Relaxed structures from a DFT study of F on O's site in amorphous In-Ga-Zn oxide (In:Ga:Zn = 2:2:1)

They can include metastable forms and reference structures, such as a clean host or a free molecule. Learned potentials proposed many of the starting structures, and made any amorphous part.

A periodic cell (FGa28In28O97Zn14, charge +1), relaxed in r2SCAN:
168
Lattice="13.0333 0 0 0 13.0333 0 0 0 13.0333" pbc="T T T"
O 0.554 0.304 0.12
Zn 0.741 2.276 0.095
O 11.203 2.489 0.183
O 1.77 6.358 0.292
O 8.12 11.341 0.276
In 7.112 2.653 0.359
Ga 4.527 0.078 0.454
O 10.468 5.55 0.495
O 5.425 9.771 0.529
In 11.71 12.302 0.457
O 2.437 3.33 0.553
O 6.407 0.776 0.839
Zn 3.403 10.261 0.772
Zn 12.763 9.372 1.132
In 8.519 5.898 1.401
Ga 6.793 10.813 1.435
O 3.358 1.053 1.624
Ga 3.091 6.361 1.601
O 11.874 7.689 1.64
O 12.862 11.128 1.821
O 7.511 3.982 1.919
O 4.163 4.886 1.879
O 3.61 8.062 1.911
In 5.67 8.092 1.859
O 10.65 0.353 1.982
Ga 11.376 2.092 1.989
Ga 3.471 2.973 2.033
O 5.326 11.894 1.984
In 1.454 0.185 2.069
O 0.196 2.077 2.18
O 7.453 9.218 2.225
O 2.609 11.254 2.295
O 6.626 6.375 2.495
Ga 5.825 4.681 2.709
O 5.274 2.628 2.773
O 12.685 5.074 2.782
O 0.999 8.837 2.845
O 10.318 3.287 2.895
Ga 0.206 6.945 2.927
In 6.269 0.575 2.953
O 1.983 6.314 3.113
O 9.636 6.29 3.073
O 7.997 11.655 3.123
Ga 10.945 4.996 3.257
Ga 1.05 10.675 3.284
Ga 9.383 12.887 3.268
O 8.167 1.235 3.407
Zn 8.459 3.083 3.407
Zn 10.646 7.919 3.352
O 2.659 3.251 3.734
Zn 2.788 8.401 3.731
Zn 0.514 3.477 3.811
O 4.895 9.328 3.753
O 10.047 9.637 3.84
Ga 8.237 9.912 3.767
In 4.113 11.262 3.809
O 0.763 12.472 3.924
O 12.228 7.418 4.439
O 5.187 4.679 4.512
Zn 4.402 2.684 4.592
O 5.206 12.851 4.571
In 2.89 5.242 4.68
Zn 12.407 0.326 4.847
O 2.309 10.329 4.795
O 10.485 12.594 4.751
O 12.457 2.26 4.928
O 7.951 3.906 5.12
Zn 11.009 10.644 5.135
O 10.886 4.956 5.152
In 5.643 8.152 5.232
O 3.468 7.253 5.253
O 7.395 9.433 5.325
O 0.813 4.852 5.461
Ga 6.492 4.84 5.817
Ga 9.531 4.143 5.955
In 12.323 6.223 6.084
O 6.713 6.635 6.074
O 5.101 2.18 6.229
O 12.646 10.229 6.199
In 5.828 0.268 6.543
Ga 1.46 10.569 6.451
O 3.15 4.538 6.635
Ga 12.049 2.401 6.691
O 7.848 0.734 6.758
O 9.835 10.873 6.876
In 9.793 12.975 6.852
O 11.829 0.545 6.955
O 4.264 12.028 7.097
O 10.278 2.973 7.162
O 10.11 8.241 7.168
O 5.078 8.452 7.219
In 8.276 9.405 7.207
Ga 1.392 4.589 7.275
F 8.832 5.321 7.272
In 2.911 7.57 7.27
O 1.39 12.163 7.374
O 6.018 4.618 7.623
O 1.008 6.514 7.592
O 2.51 9.562 7.619
In 4.132 3.14 7.782
O 0.085 3.31 7.847
In 11.433 9.76 7.864
O 11.406 5.884 8.004
O 2.681 1.684 8.136
In 4.635 10.25 8.098
Ga 2.904 12.921 8.053
In 6.07 6.795 8.181
Ga 9.704 6.813 8.234
O 6.834 10.509 8.292
Zn 12.842 12.677 8.43
Ga 7.784 1.228 8.604
O 7.96 7.688 8.642
O 6.018 0.73 8.775
O 4.025 6.639 8.801
O 9.407 0.47 8.927
In 9.919 3.887 9.039
O 2.081 4.332 9.075
O 7.98 3.015 9.152
O 11.729 11.296 9.273
Ga 6.511 4.068 9.361
O 12.109 8.594 9.434
In 1.173 2.478 9.544
In 12.793 6.666 9.485
O 4.931 3.241 9.685
O 9.516 5.801 9.804
O 3.5 12.398 9.77
O 0.319 0.675 9.93
Ga 2.949 5.714 9.908
O 4.645 9.795 10.103
Ga 7.247 10.47 10.084
Zn 10.175 12.184 10.086
O 6.443 5.731 10.233
O 9.086 10.587 10.308
Ga 5.19 13.03 10.278
O 1.65 6.938 10.451
O 10.735 3.048 10.682
Zn 3.034 10.519 10.847
In 8.306 7.068 10.932
In 12.469 10.023 10.911
O 1.216 10.989 10.905
O 6.55 11.962 10.943
O 7.194 8.902 11.207
O 2.268 1.916 11.271
O 12.023 6.206 11.394
In 1.74 12.933 11.372
O 3.405 4.929 11.493
In 4.051 2.863 11.551
O 4.96 1.002 11.813
Ga 10.19 1.705 11.844
In 5.145 8.706 11.774
O 10.637 13.001 11.796
O 0.422 3.792 11.878
O 8.367 1.662 12.11
Ga 5.924 5.548 12.109
Ga 1.659 7.786 12.098
In 11.464 4.356 12.169
O 9.757 7.976 12.27
O 3.002 9.013 12.26
In 9.241 9.954 12.298
Zn 7.56 12.919 12.341
O 0.01 8.518 12.399
O 5.693 3.787 12.495
Ga 1.858 4.714 12.511
O 7.697 5.883 12.563
O 11.257 10.46 12.606
O 3.387 11.913 12.61
O 5.078 6.955 12.851
Ga 11.338 7.159 12.888

A periodic cell (FGa28In28O97Zn14, charge +1), relaxed in HSE06:
168
Lattice="13.0333 0 0 0 13.0333 0 0 0 13.0333" pbc="T T T"
O 0.549 0.312 0.157
Zn 0.615 2.305 0.161
O 11.275 2.505 0.203
In 7.083 2.621 0.33
O 1.784 6.324 0.251
O 8.098 11.287 0.287
Ga 4.532 0.124 0.447
O 10.482 5.548 0.442
O 5.415 9.749 0.532
In 11.727 12.282 0.484
O 2.203 3.4 0.712
O 6.382 0.765 0.847
Zn 3.429 10.327 0.751
Zn 12.812 9.34 1.147
In 8.54 5.822 1.366
Ga 6.772 10.785 1.46
O 3.338 1.088 1.594
Ga 3.055 6.267 1.601
O 11.89 7.667 1.628
O 4.173 4.814 1.802
In 5.689 8.013 1.775
O 12.839 11.093 1.844
O 7.512 3.922 1.887
O 3.67 7.919 1.931
O 10.62 0.342 1.973
Ga 11.345 2.076 2.016
Ga 3.419 2.985 2.033
O 5.322 11.887 1.997
In 1.456 0.21 2.086
O 0.146 2.034 2.257
O 7.388 9.194 2.273
O 2.606 11.278 2.292
O 6.644 6.305 2.394
Ga 5.82 4.636 2.667
O 5.26 2.6 2.775
O 12.666 5.059 2.804
O 1.036 8.83 2.845
O 10.297 3.277 2.911
Ga 0.202 6.922 2.927
In 6.248 0.566 2.961
O 9.64 6.267 3.027
O 1.964 6.265 3.108
O 8.011 11.622 3.117
Ga 10.934 4.98 3.281
Zn 10.647 7.898 3.335
Ga 1.058 10.682 3.283
Ga 9.372 12.868 3.277
O 8.143 1.202 3.42
Zn 8.437 3.051 3.415
Zn 2.822 8.384 3.702
O 2.658 3.267 3.755
Zn 0.504 3.469 3.828
O 4.806 9.33 3.775
Ga 8.222 9.893 3.781
In 4.091 11.268 3.817
O 10.023 9.596 3.871
O 0.745 12.487 3.905
O 12.233 7.414 4.43
O 5.199 4.685 4.473
Zn 4.408 2.705 4.585
O 5.21 12.824 4.578
In 2.863 5.248 4.704
Zn 12.403 0.355 4.848
O 2.283 10.381 4.803
O 10.485 12.594 4.755
O 12.449 2.279 4.982
O 7.967 3.921 5.116
Zn 10.988 10.634 5.147
O 10.877 4.982 5.163
In 5.615 8.198 5.232
O 3.439 7.241 5.27
O 7.37 9.46 5.344
O 0.806 4.862 5.489
Ga 6.505 4.884 5.765
Ga 9.535 4.162 5.97
O 6.694 6.675 6.024
In 12.339 6.234 6.075
O 5.083 2.155 6.221
O 12.636 10.239 6.221
In 5.821 0.26 6.541
Ga 1.45 10.585 6.462
O 3.136 4.512 6.625
Ga 12.052 2.412 6.742
O 7.842 0.706 6.757
O 9.829 10.887 6.888
In 9.793 12.97 6.859
O 11.808 0.565 6.992
O 4.271 12.035 7.135
O 10.288 3.026 7.2
F 8.835 5.366 7.245
O 10.097 8.299 7.213
O 5.07 8.462 7.217
In 8.272 9.419 7.206
Ga 1.39 4.596 7.298
In 2.912 7.582 7.28
O 1.392 12.166 7.406
O 6.039 4.657 7.567
O 1.038 6.52 7.604
O 2.517 9.569 7.606
In 4.108 3.118 7.744
O 0.094 3.32 7.887
In 11.435 9.795 7.886
O 11.441 5.983 7.978
In 6.074 6.809 8.146
In 4.637 10.249 8.101
Ga 2.902 12.925 8.083
O 2.68 1.685 8.176
Ga 9.717 6.825 8.214
O 6.837 10.489 8.308
Zn 12.852 12.712 8.465
Ga 7.776 1.207 8.594
O 7.956 7.68 8.628
O 6.024 0.698 8.779
O 4.038 6.636 8.79
O 9.397 0.464 8.922
O 7.959 2.998 9.13
In 9.871 3.865 9.075
O 2.106 4.338 9.076
Ga 6.521 4.093 9.283
O 11.739 11.319 9.292
O 12.173 8.646 9.431
In 12.822 6.717 9.472
In 1.188 2.521 9.605
O 4.956 3.254 9.599
O 9.529 5.799 9.773
O 3.499 12.409 9.794
Ga 2.964 5.721 9.91
O 0.356 0.714 9.96
O 4.597 9.789 10.091
Ga 7.273 10.469 10.088
Zn 10.193 12.213 10.109
O 6.471 5.724 10.19
O 9.096 10.616 10.336
Ga 5.199 13.003 10.281
O 1.678 6.951 10.451
O 10.674 3.055 10.723
Zn 3.005 10.532 10.845
In 8.324 7.08 10.902
In 12.49 10.046 10.925
O 1.207 11.043 10.969
O 6.549 11.938 10.953
O 7.193 8.894 11.178
O 2.323 1.948 11.313
In 4.124 2.86 11.436
O 12.042 6.224 11.366
In 1.749 12.981 11.413
O 3.392 4.878 11.482
O 5.009 1.018 11.792
O 0.411 3.763 11.778
In 5.146 8.735 11.751
O 10.681 13.015 11.823
Ga 10.211 1.705 11.906
In 11.483 4.375 12.126
Ga 5.985 5.547 12.06
Ga 1.682 7.781 12.106
O 8.397 1.62 12.178
O 9.778 7.991 12.229
O 3.006 9.03 12.28
In 9.265 9.958 12.3
O 5.73 3.784 12.423
O 0.034 8.524 12.398
Zn 7.558 12.882 12.366
Ga 1.841 4.661 12.48
O 7.747 5.874 12.52
O 11.265 10.472 12.595
O 3.407 11.963 12.61
O 5.141 6.964 12.767
Ga 11.349 7.165 12.865

A periodic cell (FGa28In28O97Zn14, charge -1), relaxed in r2SCAN:
168
Lattice="13.0333 0 0 0 13.0333 0 0 0 13.0333" pbc="T T T"
O 0.548 0.309 0.065
Zn 0.67 2.283 0.086
O 11.275 2.489 0.16
In 7.019 2.71 0.257
O 1.811 6.427 0.279
O 4.841 6.898 0.255
O 8.186 11.393 0.308
Ga 4.535 0.149 0.404
In 11.713 12.306 0.409
O 10.384 5.529 0.466
O 5.504 9.705 0.56
O 2.133 3.447 0.74
O 6.364 0.818 0.8
Zn 3.513 10.229 0.82
Zn 12.845 9.375 1.147
Ga 6.867 10.777 1.435
O 3.302 1.094 1.534
In 8.456 5.897 1.455
Ga 3.253 6.482 1.487
O 11.91 7.671 1.603
O 12.934 11.18 1.775
O 10.621 0.328 1.938
O 7.433 3.961 1.887
O 4.131 4.835 1.87
O 5.367 11.865 1.947
In 1.432 0.135 2.023
Ga 11.354 2.063 1.977
Ga 3.373 3.003 2.008
In 5.672 8.128 2.035
O 3.564 8.236 2.046
O 0.148 1.971 2.223
O 7.539 9.163 2.227
O 2.654 11.254 2.319
O 6.593 6.347 2.643
Ga 5.771 4.643 2.715
O 12.681 5.03 2.744
O 5.212 2.546 2.782
O 10.309 3.293 2.846
In 6.253 0.551 2.925
Ga 0.235 6.873 2.894
O 0.923 8.866 2.886
O 2.041 6.341 3.058
O 9.664 6.301 3.055
O 8.031 11.575 3.14
Ga 9.38 12.834 3.242
Zn 8.454 3.039 3.323
Ga 10.949 4.987 3.271
Zn 10.697 7.925 3.319
Ga 1.085 10.682 3.306
O 8.167 1.19 3.355
O 2.565 3.252 3.718
Zn 0.496 3.428 3.788
Zn 2.677 8.329 3.798
O 10.1 9.629 3.844
Ga 8.268 9.837 3.804
In 4.187 11.154 3.798
O 5.124 9.3 3.867
O 0.777 12.454 3.942
O 12.242 7.355 4.401
Zn 4.295 2.59 4.538
O 5.088 4.567 4.492
O 5.444 12.589 4.559
In 2.833 5.216 4.69
O 10.486 12.577 4.732
Zn 12.405 0.323 4.826
O 2.354 10.289 4.809
O 12.383 2.253 4.901
O 8.008 4.003 4.951
O 10.893 4.957 5.16
Zn 11.045 10.633 5.15
O 3.464 7.231 5.278
In 5.69 8.053 5.373
O 7.527 9.241 5.379
O 0.767 4.868 5.458
Ga 6.451 4.706 5.739
Ga 9.5 4.173 5.939
O 4.374 1.613 6.084
In 12.273 6.254 6.124
O 12.694 10.233 6.209
O 6.551 6.43 6.251
In 5.808 0.183 6.517
Ga 1.508 10.597 6.47
O 7.812 0.744 6.694
Ga 11.982 2.393 6.668
O 3.07 4.452 6.672
In 9.762 12.964 6.825
O 11.803 0.534 6.942
O 9.882 10.862 6.88
O 10.225 2.989 7.149
O 6.143 3.587 7.13
O 10.203 8.208 7.204
O 4.249 11.974 7.153
Ga 1.32 4.584 7.282
F 8.875 5.372 7.273
In 2.883 7.567 7.274
In 8.331 9.422 7.288
O 5.138 8.406 7.354
O 1.413 12.205 7.376
O 0.933 6.585 7.523
In 4.139 2.955 7.637
O 2.534 9.565 7.635
O 0.074 3.235 7.798
In 11.494 9.758 7.889
O 11.383 5.827 8.121
Ga 2.928 12.971 8.065
In 4.656 10.222 8.164
O 6.858 10.584 8.28
O 2.648 1.713 8.389
Ga 9.722 6.86 8.359
Zn 12.865 12.745 8.43
Ga 7.758 1.321 8.52
In 6.089 6.75 8.453
O 5.965 0.838 8.708
O 3.937 6.48 8.666
O 8.039 7.808 8.738
O 9.359 0.483 8.864
Ga 6.535 4.231 8.876
In 9.861 3.958 9.042
O 7.963 3.042 9.178
O 1.658 4.565 9.196
O 11.787 11.324 9.267
O 4.872 3.568 9.495
In 12.866 6.643 9.512
O 12.163 8.591 9.461
In 1.059 2.592 9.665
O 3.541 12.437 9.791
Ga 2.912 5.715 9.904
O 9.429 5.845 9.916
O 0.276 0.734 9.97
Zn 10.194 12.228 10.024
Ga 7.237 10.544 10.093
Ga 5.238 0.049 10.236
O 4.831 9.898 10.192
O 9.112 10.643 10.219
O 1.721 7.075 10.417
O 10.736 3.08 10.655
O 5.918 6.821 10.766
In 12.569 10.06 10.901
O 1.327 11.027 10.853
O 6.65 12.11 10.903
In 8.185 7.162 11.02
Zn 3.187 10.601 10.953
In 4.103 2.921 11.284
In 1.774 12.986 11.329
O 2.272 1.99 11.351
O 7.317 9.128 11.376
O 3.328 4.927 11.502
O 12.081 6.266 11.469
O 4.975 1.091 11.742
Ga 10.207 1.741 11.829
O 0.391 3.812 11.799
In 5.234 8.584 11.803
O 10.614 13.03 11.759
In 11.445 4.391 12.143
Ga 1.729 7.851 12.084
O 8.403 1.714 12.174
In 9.249 10.005 12.221
Ga 5.745 5.679 12.268
O 9.729 8.003 12.316
O 3.125 9.022 12.258
O 5.623 3.867 12.407
O 0.133 8.647 12.406
Zn 7.622 12.959 12.377
Ga 1.796 4.742 12.549
O 11.272 10.486 12.546
O 3.438 11.926 12.622
O 7.563 5.946 12.653
Ga 11.26 7.147 12.92

A periodic cell (FGa28In28O97Zn14, charge -1), relaxed in HSE06:
168
Lattice="13.0333 0 0 0 13.0333 0 0 0 13.0333" pbc="T T T"
O 0.549 0.327 0.066
Zn 0.651 2.306 0.118
O 11.26 2.52 0.186
O 4.853 6.895 0.248
In 6.977 2.69 0.277
O 1.83 6.42 0.269
O 8.178 11.372 0.31
Ga 4.508 0.17 0.393
O 10.377 5.539 0.439
In 11.723 12.31 0.411
O 5.513 9.684 0.558
O 2.177 3.426 0.714
O 6.321 0.803 0.804
Zn 3.534 10.236 0.81
Zn 12.873 9.365 1.149
In 8.464 5.868 1.445
Ga 6.868 10.758 1.442
O 3.285 1.079 1.544
Ga 3.263 6.476 1.478
O 11.916 7.665 1.589
O 12.96 11.187 1.748
O 10.634 0.325 1.947
O 7.426 3.946 1.884
O 4.138 4.833 1.867
In 1.425 0.126 2.017
Ga 11.35 2.066 1.988
Ga 3.381 2.995 2.013
In 5.675 8.119 2.031
O 3.581 8.215 2.048
O 5.385 11.833 1.969
O 0.144 1.971 2.227
O 7.52 9.164 2.257
O 2.671 11.249 2.324
O 6.608 6.343 2.604
Ga 5.776 4.655 2.702
O 5.203 2.523 2.767
O 12.675 5.026 2.752
In 6.239 0.528 2.927
O 10.308 3.284 2.871
Ga 0.235 6.862 2.888
O 0.924 8.873 2.885
O 9.672 6.284 3.035
O 2.04 6.34 3.05
O 8.057 11.566 3.148
Ga 9.382 12.836 3.244
O 8.149 1.178 3.323
Zn 8.447 3.028 3.338
Ga 10.949 4.977 3.289
Zn 10.704 7.911 3.316
Ga 1.103 10.686 3.298
O 2.572 3.268 3.712
Zn 0.5 3.427 3.802
Zn 2.682 8.322 3.792
Ga 8.267 9.836 3.821
In 4.199 11.13 3.792
O 5.105 9.27 3.881
O 10.09 9.601 3.867
O 0.762 12.454 3.92
O 12.254 7.343 4.398
Zn 4.3 2.605 4.53
O 5.113 4.562 4.472
O 5.438 12.566 4.559
In 2.834 5.222 4.681
O 10.484 12.585 4.737
Zn 12.402 0.339 4.824
O 2.348 10.294 4.806
O 12.382 2.264 4.925
O 8.029 3.996 4.971
O 10.905 4.968 5.17
Zn 11.022 10.63 5.165
O 3.455 7.218 5.283
In 5.699 8.061 5.388
O 7.518 9.258 5.398
O 0.787 4.874 5.457
Ga 6.458 4.704 5.733
Ga 9.514 4.202 5.959
O 4.404 1.606 6.061
In 12.313 6.25 6.115
O 6.545 6.428 6.231
O 12.683 10.224 6.227
In 5.798 0.163 6.507
Ga 1.502 10.569 6.47
O 3.086 4.434 6.639
O 7.799 0.711 6.692
Ga 11.975 2.409 6.689
In 9.756 12.965 6.83
O 9.868 10.884 6.887
O 11.781 0.557 6.954
O 6.127 3.583 7.112
O 10.233 3.046 7.194
O 4.265 11.948 7.173
Ga 1.349 4.587 7.278
F 8.875 5.41 7.259
In 2.899 7.553 7.273
O 10.157 8.278 7.255
In 8.318 9.435 7.304
O 5.154 8.396 7.358
O 1.415 12.171 7.38
O 0.973 6.563 7.532
In 4.131 2.935 7.608
O 2.549 9.543 7.616
O 0.087 3.253 7.79
In 11.479 9.79 7.904
O 11.415 5.947 8.076
Ga 2.93 12.931 8.063
In 4.665 10.197 8.173
O 2.647 1.677 8.318
Ga 9.717 6.867 8.344
O 6.857 10.569 8.303
Zn 12.865 12.74 8.419
Ga 7.732 1.292 8.511
In 6.098 6.735 8.453
O 5.955 0.801 8.701
O 3.939 6.502 8.684
O 8.028 7.8 8.755
O 9.345 0.49 8.855
Ga 6.493 4.22 8.859
In 9.767 3.92 9.092
O 7.903 3.01 9.18
O 1.741 4.502 9.167
O 11.774 11.343 9.278
O 4.851 3.523 9.468
In 12.85 6.7 9.501
O 12.212 8.649 9.453
In 1.111 2.558 9.601
O 3.526 12.449 9.802
O 0.289 0.742 9.948
Ga 2.909 5.707 9.895
O 9.43 5.834 9.887
Zn 10.197 12.264 10.044
Ga 7.233 10.558 10.111
Ga 5.22 0.055 10.24
O 4.813 9.899 10.195
O 9.097 10.689 10.246
O 1.697 7.035 10.425
O 10.672 3.098 10.7
O 5.936 6.832 10.773
In 12.578 10.086 10.91
O 1.32 11.058 10.876
O 6.625 12.116 10.913
In 8.188 7.172 11.003
Zn 3.18 10.615 10.968
O 2.285 2 11.302
In 4.106 2.939 11.276
In 1.759 13.012 11.327
O 12.055 6.281 11.442
O 7.318 9.134 11.37
O 3.333 4.927 11.492
O 4.958 1.109 11.74
O 10.627 0.029 11.781
O 0.384 3.829 11.846
In 5.238 8.584 11.796
Ga 10.184 1.759 11.888
In 11.451 4.407 12.136
Ga 1.733 7.843 12.077
O 8.387 1.704 12.235
O 3.131 9.012 12.248
In 9.255 10.014 12.215
Ga 5.774 5.689 12.269
O 9.738 8.022 12.277
O 5.648 3.875 12.38
O 0.153 8.663 12.396
Zn 7.597 12.946 12.395
Ga 1.813 4.735 12.547
O 11.271 10.51 12.529
O 7.585 5.969 12.648
O 3.44 11.933 12.626
Ga 11.248 7.151 12.906
